Relaxed structures: Amm2 KNbO3(010) on Pm-3m SrTiO3(100)

2 cells of KNbO3(010) on 3 of SrTiO3(100), with [100] along [010]; the film is strained by +2.7% and −1.6% in the plane and +0.7% along its normal. The learned potential PET-MAD placed the film on the substrate, for up to three pairs of terminations. DFT then relaxed up to 6 Å on each side of the interface, with the rest of the substrate held and the rest of the film rigid, and the same atoms of each slab alone.

The interface (14 K, 14 Nb, 87 O, 15 Sr and 15 Ti atoms), relaxed in r2SCAN+rVV10:
145
Lattice="3.902 0 0 0 11.7059 0 0 0 53.76" pbc="T T F"
O 1.948 1.948 7.212
O 1.948 5.85 7.212
O 1.948 9.752 7.212
Sr 0.004 0.002 7.42
Sr 0.004 3.904 7.42
Sr 0.004 7.806 7.42
Ti 1.952 1.952 9.112
Ti 1.952 5.854 9.112
Ti 1.952 9.756 9.112
O 3.901 1.949 9.158
O 1.95 3.9 9.157
O 3.901 5.851 9.158
O 1.95 7.802 9.157
O 3.901 9.753 9.158
O 1.95 11.704 9.157
O 1.95 1.949 11.123
O 1.95 5.851 11.123
O 1.95 9.753 11.123
Sr 0.002 0.001 11.166
Sr 0.002 3.903 11.166
Sr 0.002 7.805 11.166
O 1.951 0 13.058
O 0 1.951 13.058
Ti 1.951 1.951 13.058
O 1.951 3.902 13.058
O 0 5.853 13.058
Ti 1.951 5.853 13.058
O 1.951 7.804 13.058
O 0 9.755 13.058
Ti 1.951 9.755 13.058
Sr 0 0 15.009
O 1.951 1.951 15.009
Sr 0 3.902 15.009
O 1.951 5.853 15.009
Sr 0 7.804 15.009
O 1.951 9.755 15.009
O 1.951 0 16.96
O 0 1.951 16.96
Ti 1.951 1.951 16.96
O 1.951 3.902 16.96
O 0 5.853 16.96
Ti 1.951 5.853 16.96
O 1.951 7.804 16.96
O 0 9.755 16.96
Ti 1.951 9.755 16.96
Sr 0 0 18.911
O 1.951 1.951 18.911
Sr 0 3.902 18.911
O 1.951 5.853 18.911
Sr 0 7.804 18.911
O 1.951 9.755 18.911
O 0.015 1.962 20.835
Ti 1.929 5.875 20.812
O 1.964 7.794 20.818
Ti 1.923 1.961 20.863
O 1.963 3.925 20.87
O 0.007 5.856 20.873
O 0.013 9.747 20.859
Ti 1.925 9.767 20.861
O 1.965 11.698 20.875
O 1.981 1.973 22.78
O 1.951 5.935 22.834
O 1.972 9.659 22.814
Sr 3.87 0.027 22.881
Sr 3.873 3.899 22.86
Sr 3.876 7.878 22.882
O 0.041 1.938 24.64
Ti 1.911 5.917 24.637
Ti 1.871 2.063 24.704
O 1.977 3.925 24.685
O 0.04 9.755 24.688
Ti 1.875 9.795 24.733
O 1.976 11.675 24.696
O 0.03 5.808 24.938
O 1.987 7.756 24.883
K 0 0.001 26.684
O 1.985 1.974 26.713
O 1.972 9.83 26.842
K 0.022 5.338 27.79
O 0.028 8.116 28.038
Nb 1.98 8.606 28.154
Nb 1.972 2.33 28.479
O 0.028 2.315 28.56
O 1.98 4.033 29.331
O 1.978 6.759 29.461
O 1.982 0.773 29.627
O 1.982 9.644 29.646
Nb 1.977 5.529 30.846
O 0.028 5.226 30.954
K 0.027 8.272 30.977
K 0.025 2.474 31.149
O 0.03 11.024 31.101
Nb 1.97 11.244 31.068
O 1.979 6.741 32.303
O 1.98 0.83 32.408
O 1.978 3.744 32.445
O 1.98 9.642 32.474
O 0.028 2.224 33.847
Nb 1.978 2.529 33.849
K 0.027 5.33 33.849
O 0.028 8.077 33.847
Nb 1.978 8.382 33.849
K 0.027 11.183 33.849
O 1.979 0.809 35.305
O 1.979 3.728 35.258
O 1.979 6.662 35.305
O 1.979 9.582 35.258
K 0.027 2.404 36.711
O 0.028 5.151 36.709
Nb 1.978 5.455 36.71
K 0.027 8.257 36.711
O 0.028 11.004 36.709
Nb 1.978 11.308 36.71
O 1.979 0.802 38.12
O 1.979 6.655 38.12
O 1.979 3.736 38.167
O 1.979 9.589 38.167
O 0.028 2.224 39.571
Nb 1.978 2.529 39.572
K 0.027 5.33 39.572
O 0.028 8.077 39.571
Nb 1.978 8.382 39.572
K 0.027 11.183 39.572
O 1.979 0.809 41.029
O 1.979 3.728 40.981
O 1.979 6.662 41.029
O 1.979 9.582 40.981
K 0.027 2.377 42.383
O 0.028 5.159 42.409
Nb 1.978 5.436 42.438
K 0.027 8.23 42.383
O 0.028 11.012 42.409
Nb 1.978 11.289 42.438
O 1.978 3.715 43.771
O 1.978 9.568 43.771
O 1.979 0.702 43.922
O 1.979 6.555 43.922
Nb 1.976 2.56 45.188
Nb 1.976 8.413 45.188
O 0.029 2.095 45.305
O 0.029 7.948 45.305
K 0.029 5.302 45.565
K 0.029 11.155 45.565
O 1.981 3.702 46.532
O 1.981 9.555 46.532

The strained slab of Amm2 KNbO3(010) alone (14 K, 14 Nb and 42 O atoms), relaxed in r2SCAN+rVV10:
70
Lattice="3.902 0 0 0 11.7059 0 0 0 33.6" pbc="T T F"
O 1.98 3.776 6.984
O 1.98 9.629 6.984
K 0.029 5.364 7.936
K 0.029 11.217 7.937
O 0.029 2.162 8.198
O 0.029 8.015 8.197
Nb 1.98 2.636 8.328
Nb 1.98 8.489 8.328
O 1.98 0.757 9.558
O 1.98 6.61 9.558
O 1.98 3.781 9.752
O 1.98 9.634 9.752
K 0.029 2.476 11.131
O 0.029 5.24 11.101
Nb 1.979 5.517 11.063
K 0.029 8.328 11.131
O 0.029 11.093 11.101
Nb 1.98 11.37 11.063
O 1.98 0.944 12.425
O 1.98 6.797 12.425
O 1.98 3.856 12.565
O 1.98 9.709 12.565
O 0.029 2.305 13.938
Nb 1.979 2.609 13.939
K 0.029 5.411 13.94
O 0.029 8.158 13.938
Nb 1.979 8.462 13.939
K 0.029 11.264 13.94
O 1.98 3.809 15.348
O 1.98 9.662 15.348
O 1.98 0.89 15.396
O 1.98 6.743 15.396
K 0.029 2.484 16.801
O 0.029 5.231 16.8
Nb 1.979 5.535 16.801
K 0.029 8.337 16.801
O 0.029 11.084 16.8
Nb 1.979 11.388 16.801
O 1.98 0.882 18.21
O 1.98 6.735 18.21
O 1.98 3.816 18.258
O 1.98 9.669 18.258
O 0.029 2.305 19.661
Nb 1.979 2.609 19.663
K 0.029 5.411 19.663
O 0.029 8.158 19.661
Nb 1.979 8.462 19.663
K 0.029 11.264 19.663
O 1.98 0.89 21.12
O 1.98 3.809 21.072
O 1.98 6.743 21.12
O 1.98 9.662 21.072
K 0.028 2.457 22.473
O 0.029 5.24 22.499
Nb 1.979 5.517 22.529
K 0.028 8.31 22.473
O 0.029 11.092 22.499
Nb 1.979 11.37 22.529
O 1.979 3.795 23.862
O 1.979 9.648 23.862
O 1.98 0.782 24.012
O 1.98 6.635 24.012
Nb 1.978 2.641 25.278
Nb 1.978 8.494 25.278
O 0.03 2.175 25.396
O 0.03 8.028 25.396
K 0.03 5.382 25.656
K 0.03 11.235 25.656
O 1.982 3.782 26.623
O 1.982 9.635 26.623

The interface (14 K, 14 Nb, 87 O, 15 Sr and 15 Ti atoms), relaxed in r2SCAN+rVV10:
145
Lattice="3.902 0 0 0 11.7059 0 0 0 53.76" pbc="T T F"
O 1.989 0.034 7.134
O 0.046 1.979 7.14
O 1.989 3.936 7.134
O 0.046 5.881 7.14
O 1.989 7.838 7.134
O 0.046 9.783 7.14
Ti 1.89 1.905 7.228
Ti 1.89 5.807 7.228
Ti 1.89 9.709 7.228
Sr 3.867 3.886 8.968
Sr 3.867 7.788 8.968
Sr 3.867 11.69 8.968
O 1.97 1.957 9.068
O 1.97 5.859 9.068
O 1.97 9.761 9.068
O 1.979 0.001 11.019
Ti 1.908 1.948 11.036
O 0.022 1.952 11.019
O 1.979 3.902 11.019
Ti 1.908 5.85 11.036
O 0.022 5.854 11.019
O 1.979 7.804 11.019
O 0.022 9.755 11.019
Ti 1.908 9.752 11.036
Sr 0 0 12.958
O 1.951 1.951 12.958
Sr 0 3.902 12.958
O 1.951 5.853 12.958
Sr 0 7.804 12.958
O 1.951 9.755 12.958
O 1.951 0 14.909
O 0 1.951 14.909
Ti 1.951 1.951 14.909
O 1.951 3.902 14.909
O 0 5.853 14.909
Ti 1.951 5.853 14.909
O 1.951 7.804 14.909
O 0 9.755 14.909
Ti 1.951 9.755 14.909
Sr 0 0 16.86
O 1.951 1.951 16.86
Sr 0 3.902 16.86
O 1.951 5.853 16.86
Sr 0 7.804 16.86
O 1.951 9.755 16.86
O 1.951 0 18.811
O 0 1.951 18.811
Ti 1.951 1.951 18.811
O 1.951 3.902 18.811
O 0 5.853 18.811
Ti 1.951 5.853 18.811
O 1.951 7.804 18.811
O 0 9.755 18.811
Ti 1.951 9.755 18.811
Sr 0 0.002 20.686
O 1.951 1.992 20.724
Sr 0 3.925 20.722
Sr 0 7.792 20.733
O 1.951 9.708 20.748
O 1.951 5.876 20.785
O 1.951 0.009 22.569
O 0 1.964 22.654
Ti 1.951 1.959 22.709
O 1.951 3.91 22.733
O 0 9.758 22.7
Ti 1.951 9.775 22.744
O 0 5.868 22.772
Ti 1.95 5.859 22.826
O 1.951 7.82 22.818
Sr 0 0.036 24.335
Sr 0 3.829 24.478
Sr 0 7.879 24.521
O 1.951 1.838 24.597
O 1.951 9.969 24.654
O 1.951 5.806 24.763
O 0.002 8.693 26.898
O 0.003 3.38 26.968
K 1.953 5.074 27.492
K 1.954 10.547 27.513
O 1.954 1.719 28.158
Nb 0.002 2.196 28.317
O 1.954 7.588 28.486
Nb 0.003 7.915 28.511
O 0.003 0.352 29.51
O 0.003 6.068 29.468
O 0.003 9.268 29.738
O 0.003 3.296 29.759
Nb 0.003 5.05 31.049
Nb 0.003 10.979 31.019
K 1.954 2.042 31.112
O 1.954 4.804 31.105
O 1.954 10.705 31.111
K 1.954 7.956 31.197
O 0.003 0.55 32.396
O 0.003 6.378 32.362
O 0.003 3.451 32.547
O 0.003 9.292 32.554
O 1.954 1.889 33.919
Nb 0.002 2.193 33.921
K 1.953 4.994 33.921
O 1.954 7.741 33.919
Nb 0.002 8.046 33.921
K 1.953 10.847 33.921
O 0.003 3.393 35.33
O 0.003 9.246 35.33
O 0.003 0.473 35.378
O 0.003 6.327 35.378
K 1.953 2.068 36.783
O 1.954 4.815 36.781
Nb 0.002 5.119 36.783
K 1.953 7.921 36.783
O 1.954 10.668 36.781
Nb 0.002 10.972 36.783
O 0.003 0.466 38.192
O 0.003 3.4 38.239
O 0.003 6.319 38.192
O 0.003 9.253 38.239
O 1.954 1.889 39.643
Nb 0.002 2.193 39.644
K 1.953 4.994 39.645
O 1.954 7.741 39.643
Nb 0.002 8.046 39.644
K 1.953 10.847 39.645
O 0.003 0.473 41.101
O 0.003 3.393 41.054
O 0.003 6.327 41.101
O 0.003 9.246 41.054
K 1.952 2.041 42.455
O 1.954 4.823 42.481
Nb 0.001 5.101 42.51
K 1.952 7.894 42.455
O 1.954 10.676 42.481
Nb 0.001 10.954 42.51
O 0.001 3.379 43.843
O 0.001 9.232 43.843
O 0.003 0.366 43.994
O 0.003 6.219 43.994
Nb 0 2.224 45.26
Nb 0 8.078 45.26
O 1.954 1.759 45.378
O 1.954 7.612 45.378
K 1.955 4.966 45.637
K 1.955 10.819 45.637
O 0.005 3.366 46.604
O 0.005 9.219 46.604
